Relaxed surfaces of CuTa2Te4 (P21/m)

Miller indices refer to the conventional cell with roughly a = 13.3 Å, b = 3.6 Å, c = 7.3 Å, beta = 108.1°. A slab's termination, or an adsorbate's site, needn't be the most stable one. Unless it was free, the lattice is the bulk crystal's, which may come from another functional.

A (20-1) slab (4 Cu, 8 Ta and 16 Te atoms), relaxed in r2SCAN+rVV10:
28
Lattice="3.6407 0 0 0 16.3789 0 0 0 23.8711" pbc="T T F"
Te 0.91 11.689 7.337
Te 0.91 3.537 7.409
Te 0.91 7.78 7.44
Te 0.91 15.89 7.436
Ta 2.731 1.558 8.145
Ta 2.731 9.795 8.242
Cu 0.91 13.79 8.911
Cu 2.731 7.171 9.257
Ta 0.91 2.881 10.145
Ta 0.91 11.181 10.169
Te 2.731 0.886 10.738
Te 2.731 5.033 10.674
Te 2.731 13.317 10.727
Te 2.731 9.22 10.896
Te 0.91 7.159 12.976
Te 0.91 3.062 13.144
Te 0.91 15.493 13.133
Te 0.91 11.346 13.197
Ta 2.731 5.198 13.702
Ta 2.731 13.498 13.726
Cu 0.91 9.208 14.614
Cu 2.731 2.589 14.96
Ta 0.91 6.584 15.629
Ta 0.91 14.821 15.726
Te 2.731 0.489 16.435
Te 2.731 8.599 16.432
Te 2.731 4.689 16.534
Te 2.731 12.842 16.462

A (20-1) slab with Te2 beyond the crystal's formula (10 Cu, 20 Ta and 42 Te atoms), relaxed in r2SCAN+rVV10:
72
Lattice="3.6407 0 0 0 32.7578 0 0 0 29.5259" pbc="T T F"
Te 0.91 28.052 7.335
Te 0.91 32.266 7.423
Te 0.91 3.524 7.454
Te 0.91 7.665 7.501
Te 0.91 11.619 7.514
Te 0.91 24.14 7.512
Ta 2.731 1.542 8.172
Ta 2.731 9.693 8.299
Ta 2.731 26.165 8.264
Cu 0.91 30.165 8.886
Cu 2.731 7.085 9.31
Cu 2.731 23.562 9.368
Ta 0.91 2.837 10.182
Ta 0.91 27.571 10.178
Ta 0.91 11.066 10.3
Te 2.731 21.389 10.639
Te 2.731 4.985 10.74
Te 2.731 29.73 10.702
Te 2.731 0.83 10.756
Te 2.731 13.182 10.794
Te 2.731 25.614 10.922
Te 2.731 9.093 10.966
Te 0.91 19.408 13.017
Te 0.91 3.02 13.149
Te 0.91 23.516 13.055
Te 0.91 27.721 13.139
Te 0.91 7.112 13.163
Te 0.91 15.47 13.184
Te 0.91 11.256 13.252
Te 0.91 31.885 13.261
Ta 2.731 21.512 13.618
Ta 2.731 5.147 13.745
Ta 2.731 13.422 13.709
Ta 2.731 29.861 13.681
Cu 0.91 25.608 14.596
Cu 0.91 9.177 14.724
Cu 2.731 18.925 14.802
Cu 2.731 2.493 14.93
Ta 0.91 14.68 15.817
Ta 0.91 22.955 15.781
Ta 0.91 30.998 15.844
Ta 0.91 6.59 15.908
Te 2.731 12.632 16.342
Te 2.731 16.846 16.274
Te 2.731 28.974 16.264
Te 2.731 0.38 16.386
Te 2.731 20.989 16.363
Te 2.731 25.082 16.377
Te 2.731 4.585 16.471
Te 2.731 8.693 16.509
Te 0.91 2.488 18.604
Te 0.91 19.008 18.56
Te 0.91 14.919 18.732
Te 0.91 23.117 18.786
Te 0.91 27.272 18.77
Te 0.91 31.129 18.824
Te 0.91 6.713 18.887
Ta 2.731 17.035 19.226
Ta 2.731 0.53 19.348
Ta 2.731 25.265 19.344
Cu 0.91 4.54 20.157
Cu 0.91 21.016 20.216
Cu 2.731 30.695 20.64
Ta 0.91 18.408 21.227
Ta 0.91 1.937 21.262
Ta 0.91 26.559 21.353
Te 2.731 3.962 22.014
Te 2.731 16.482 22.012
Te 2.731 20.436 22.025
Te 2.731 24.577 22.072
Te 2.731 28.593 22.103
Te 2.731 0.05 22.191

A (20-1) slab with Ta4Te8 beyond the crystal's formula (6 Cu, 16 Ta and 32 Te atoms), relaxed in r2SCAN+rVV10:
54
Lattice="7.2814 0 0 0 16.3789 0 0 0 23.8711" pbc="T T F"
Te 4.593 15.946 7.27
Te 0.961 3.47 7.445
Te 4.567 3.607 7.407
Te 0.913 7.865 7.374
Te 0.912 11.708 7.389
Te 4.549 7.77 7.473
Te 4.548 11.788 7.462
Te 0.919 15.907 7.454
Ta 2.93 1.494 8.039
Ta 6.367 1.578 8.148
Ta 2.778 9.827 8.248
Ta 6.324 9.833 8.24
Cu 0.933 13.823 8.971
Cu 2.668 7.176 9.236
Cu 6.434 7.22 9.22
Ta 4.642 2.895 10.12
Ta 0.776 2.946 10.198
Ta 0.921 11.218 10.222
Ta 4.539 11.171 10.226
Te 2.731 0.953 10.645
Te 2.727 5.032 10.646
Te 6.352 5.109 10.642
Te 6.339 13.32 10.734
Te 6.378 0.86 10.752
Te 2.765 13.314 10.766
Te 2.721 9.207 10.898
Te 6.381 9.23 10.894
Te 0.9 7.149 12.977
Te 4.56 7.172 12.973
Te 0.943 3.059 13.137
Te 4.516 3.065 13.106
Te 0.903 15.519 13.119
Te 0.929 11.269 13.23
Te 4.555 11.347 13.225
Te 4.551 15.426 13.226
Ta 2.743 5.208 13.646
Ta 6.36 5.161 13.65
Ta 6.505 13.433 13.673
Ta 2.64 13.484 13.752
Cu 4.614 9.202 14.635
Cu 0.847 9.159 14.651
Cu 6.348 2.556 14.9
Ta 0.957 6.546 15.632
Ta 4.503 6.551 15.623
Ta 0.915 14.801 15.723
Ta 4.352 14.885 15.832
Te 6.362 0.471 16.417
Te 2.733 4.591 16.409
Te 2.732 8.608 16.398
Te 6.32 12.909 16.426
Te 6.369 4.671 16.482
Te 6.369 8.514 16.497
Te 2.715 12.772 16.464
Te 2.688 0.433 16.602

A (20-1) slab with Te2 beyond the crystal's formula (8 Cu, 16 Ta and 34 Te atoms), relaxed in r2SCAN+rVV10:
58
Lattice="7.2814 0 0 0 16.3789 0 0 0 28.5713" pbc="T T F"
Te 0.897 12.609 8.148
Te 0.907 6.87 9.508
Te 0.908 3.127 9.672
Te 4.548 7.039 9.664
Te 4.548 3.005 9.791
Te 4.549 11.441 9.853
Te 4.548 15.147 9.863
Te 0.908 15.651 9.974
Te 0.906 11.04 10.383
Ta 2.469 13.339 10.423
Ta 6.622 13.341 10.439
Ta 2.765 5.08 10.536
Ta 6.33 5.079 10.533
Cu 0.885 8.745 11.204
Cu 4.566 9.213 11.188
Cu 2.666 2.478 11.552
Cu 6.432 2.475 11.555
Ta 0.907 6.418 12.447
Ta 4.548 6.449 12.461
Ta 0.904 14.69 12.529
Ta 4.566 14.753 12.563
Te 2.747 8.596 13.01
Te 6.346 8.583 13.031
Te 2.726 0.446 13.091
Te 6.382 0.451 13.112
Te 2.753 12.69 13.054
Te 6.351 12.678 13.069
Te 2.732 4.493 13.193
Te 6.365 4.489 13.188
Te 0.916 2.577 15.384
Te 4.55 2.573 15.378
Te 0.899 6.615 15.46
Te 4.555 6.62 15.48
Te 0.931 10.767 15.502
Te 4.528 10.756 15.517
Te 0.936 14.863 15.54
Te 4.534 14.849 15.562
Ta 2.716 8.692 16.009
Ta 6.377 8.755 16.043
Ta 2.733 0.617 16.111
Ta 6.375 0.648 16.124
Cu 0.85 4.591 17.016
Cu 4.616 4.588 17.019
Cu 2.716 14.233 17.383
Cu 6.396 14.701 17.368
Ta 0.951 1.988 18.038
Ta 4.516 1.987 18.036
Ta 0.659 10.104 18.133
Ta 4.812 10.106 18.149
Te 6.376 12.405 18.189
Te 6.373 7.794 18.598
Te 2.733 8.298 18.709
Te 2.732 12.004 18.719
Te 2.733 4.061 18.78
Te 2.733 0.027 18.907
Te 6.373 3.939 18.9
Te 6.374 0.196 19.063
Te 6.385 10.836 20.424

A (20-1) slab with Te4 beyond the crystal's formula (8 Cu, 16 Ta and 36 Te atoms), relaxed in r2SCAN+rVV10:
60
Lattice="7.2814 0 0 0 16.3789 0 0 0 28.5713" pbc="T T F"
Te 6.105 13.418 7.446
Te 3.538 12.246 7.824
Te 0.913 6.979 9.65
Te 4.558 6.997 9.631
Te 0.914 3.109 9.779
Te 4.557 3.091 9.768
Te 1.072 11.015 9.831
Te 0.99 15.58 9.866
Te 4.552 15.303 9.976
Ta 6.849 13.247 10.127
Te 4.683 11.367 10.215
Ta 2.532 13.324 10.434
Ta 2.741 5.111 10.575
Ta 6.373 5.107 10.578
Cu 4.595 9.026 11.224
Cu 0.924 8.986 11.297
Cu 2.748 2.517 11.598
Cu 6.364 2.49 11.604
Ta 0.915 6.486 12.5
Ta 4.571 6.489 12.489
Ta 4.427 14.64 12.51
Ta 0.994 14.67 12.457
Te 6.368 12.689 12.859
Te 6.366 0.375 13.038
Te 2.673 12.581 13.049
Te 2.728 0.439 13.083
Te 2.759 8.624 13.067
Te 6.385 8.623 13.088
Te 2.739 4.547 13.233
Te 6.382 4.533 13.232
Te 0.9 2.533 15.339
Te 4.543 2.52 15.338
Te 4.553 6.627 15.488
Te 0.916 6.691 15.533
Te 4.608 10.864 15.523
Te 0.896 14.823 15.483
Te 4.523 14.821 15.504
Te 0.914 10.756 15.712
Ta 2.71 0.577 16.083
Ta 6.366 0.58 16.071
Ta 2.855 8.805 16.062
Ta 6.288 8.776 16.114
Cu 4.534 4.549 16.973
Cu 0.918 4.577 16.967
Cu 2.687 14.419 17.347
Cu 6.358 14.459 17.274
Ta 0.909 1.959 17.993
Ta 4.54 1.956 17.996
Ta 4.749 10.121 18.138
Ta 0.432 10.198 18.444
Te 2.599 12.078 18.356
Te 2.729 8.142 18.596
Te 6.292 7.865 18.706
Te 6.21 12.43 18.74
Te 2.725 3.975 18.803
Te 6.368 3.957 18.793
Te 2.724 0.07 18.94
Te 6.368 0.087 18.921
Te 3.743 11.199 20.747
Te 1.176 10.027 21.125

A (20-1) slab with Ta4Te8 beyond the crystal's formula (2 Cu, 8 Ta and 16 Te atoms), relaxed in r2SCAN+rVV10:
26
Lattice="3.6407 0 0 0 16.3789 0 0 0 23.8711" pbc="T T F"
Te 0.91 16.202 6.988
Te 0.91 3.721 7.374
Te 0.91 7.917 7.416
Te 0.91 11.889 7.568
Ta 2.731 1.666 7.934
Ta 2.731 9.924 8.277
Cu 2.731 7.253 9.199
Ta 0.91 2.959 10.059
Ta 0.91 11.223 10.321
Te 2.731 0.895 10.526
Te 2.731 5.098 10.576
Te 2.731 9.225 10.913
Te 2.731 13.321 10.896
Te 0.91 3.058 12.975
Te 0.91 7.154 12.958
Te 0.91 11.281 13.295
Te 0.91 15.484 13.345
Ta 2.731 5.156 13.55
Ta 2.731 13.42 13.812
Cu 0.91 9.126 14.672
Ta 0.91 6.455 15.594
Ta 0.91 14.713 15.937
Te 2.731 4.49 16.303
Te 2.731 8.462 16.455
Te 2.731 12.658 16.497
Te 2.731 0.177 16.883

A (20-1) slab with Cu2Te2 beyond the crystal's formula (10 Cu, 16 Ta and 34 Te atoms), relaxed in r2SCAN+rVV10:
60
Lattice="3.6407 0 0 0 32.7578 0 0 0 32.0774" pbc="T T F"
Te 2.731 29.584 8.416
Cu 0.91 29.731 10.063
Te 0.91 7.051 11.438
Te 0.91 23.392 11.431
Te 0.91 3.143 11.537
Te 0.91 11.237 11.528
Te 0.91 15.262 11.511
Te 0.91 19.483 11.531
Te 0.91 27.595 11.64
Te 0.91 31.803 11.614
Ta 2.731 13.282 12.242
Ta 2.731 29.703 12.164
Ta 2.731 5.157 12.342
Ta 2.731 21.496 12.34
Cu 0.91 9.147 13.016
Cu 0.91 25.447 13.048
Cu 2.731 18.87 13.348
Cu 2.731 2.531 13.358
Ta 0.91 14.596 14.244
Ta 0.91 6.541 14.27
Ta 0.91 22.867 14.267
Ta 0.91 31.002 14.264
Te 2.731 0.399 14.791
Te 2.731 8.676 14.832
Te 2.731 12.599 14.832
Te 2.731 16.745 14.779
Te 2.731 25.009 14.838
Te 2.731 29.002 14.801
Te 2.731 4.579 14.994
Te 2.731 20.909 14.992
Te 0.91 2.536 17.085
Te 0.91 18.866 17.084
Te 0.91 10.846 17.246
Te 0.91 14.769 17.246
Te 0.91 31.194 17.239
Te 0.91 6.7 17.298
Te 0.91 23.046 17.287
Te 0.91 27.201 17.276
Ta 2.731 0.578 17.811
Ta 2.731 8.849 17.834
Ta 2.731 16.904 17.807
Ta 2.731 25.2 17.814
Cu 0.91 4.575 18.729
Cu 0.91 20.914 18.719
Cu 2.731 30.756 19.03
Cu 2.731 14.298 19.062
Ta 0.91 1.95 19.737
Ta 0.91 18.288 19.736
Ta 0.91 10.163 19.836
Ta 0.91 26.5 19.913
Te 2.731 28.608 20.437
Te 2.731 3.963 20.546
Te 2.731 12.209 20.549
Te 2.731 20.302 20.54
Te 2.731 24.4 20.464
Te 2.731 0.053 20.646
Te 2.731 8.183 20.566
Te 2.731 16.394 20.639
Cu 2.731 26.472 22.014
Te 0.91 26.619 23.661

A (20-1) slab with Ta12Te24 beyond the crystal's formula (6 Cu, 24 Ta and 48 Te atoms), relaxed in r2SCAN+rVV10:
78
Lattice="3.6407 0 0 0 32.7578 0 0 0 29.5259" pbc="T T F"
Te 0.91 16.429 6.941
Te 0.91 24.593 6.982
Te 0.91 32.649 6.969
Te 0.91 3.788 7.437
Te 0.91 7.798 7.436
Te 0.91 11.767 7.485
Te 0.91 20.285 7.501
Te 0.91 28.446 7.533
Ta 2.731 1.727 7.966
Ta 2.731 18.218 7.985
Ta 2.731 26.389 8.013
Ta 2.731 9.824 8.247
Cu 2.731 7.179 9.242
Ta 0.91 2.936 10.088
Ta 0.91 19.423 10.157
Ta 0.91 27.626 10.217
Ta 0.91 11.159 10.258
Te 2.731 0.873 10.53
Te 2.731 17.341 10.545
Te 2.731 25.548 10.579
Te 2.731 5.067 10.689
Te 2.731 13.289 10.756
Te 2.731 21.505 10.776
Te 2.731 29.72 10.777
Te 2.731 9.175 10.9
Te 0.91 3.038 13.048
Te 0.91 7.163 13.092
Te 0.91 19.474 13.108
Te 0.91 23.608 13.116
Te 0.91 11.29 13.202
Te 0.91 15.479 13.226
Te 0.91 27.659 13.161
Te 0.91 31.862 13.237
Ta 2.731 5.173 13.694
Ta 2.731 13.44 13.679
Ta 2.731 21.611 13.742
Ta 2.731 29.815 13.674
Cu 0.91 9.207 14.675
Cu 0.91 25.628 14.709
Cu 2.731 2.474 14.817
Cu 2.731 18.894 14.851
Ta 0.91 6.491 15.784
Ta 0.91 14.661 15.847
Ta 0.91 22.929 15.832
Ta 0.91 31.044 15.852
Te 2.731 12.622 16.3
Te 2.731 16.811 16.324
Te 2.731 28.997 16.288
Te 2.731 0.442 16.365
Te 2.731 4.493 16.41
Te 2.731 8.627 16.418
Te 2.731 20.938 16.434
Te 2.731 25.064 16.477
Te 0.91 18.926 18.626
Te 0.91 6.596 18.75
Te 0.91 31.14 18.749
Te 0.91 14.813 18.77
Te 0.91 23.035 18.837
Te 0.91 2.553 18.947
Te 0.91 10.76 18.981
Te 0.91 27.229 18.996
Ta 2.731 0.475 19.309
Ta 2.731 16.943 19.268
Ta 2.731 8.679 19.369
Ta 2.731 25.165 19.437
Cu 0.91 20.922 20.284
Ta 0.91 18.278 21.279
Ta 0.91 1.713 21.513
Ta 0.91 9.883 21.541
Ta 0.91 26.374 21.56
Te 2.731 7.817 22.025
Te 2.731 16.335 22.041
Te 2.731 32.413 21.993
Te 2.731 20.304 22.09
Te 2.731 24.314 22.089
Te 2.731 3.509 22.543
Te 2.731 11.672 22.585
Te 2.731 28.21 22.557
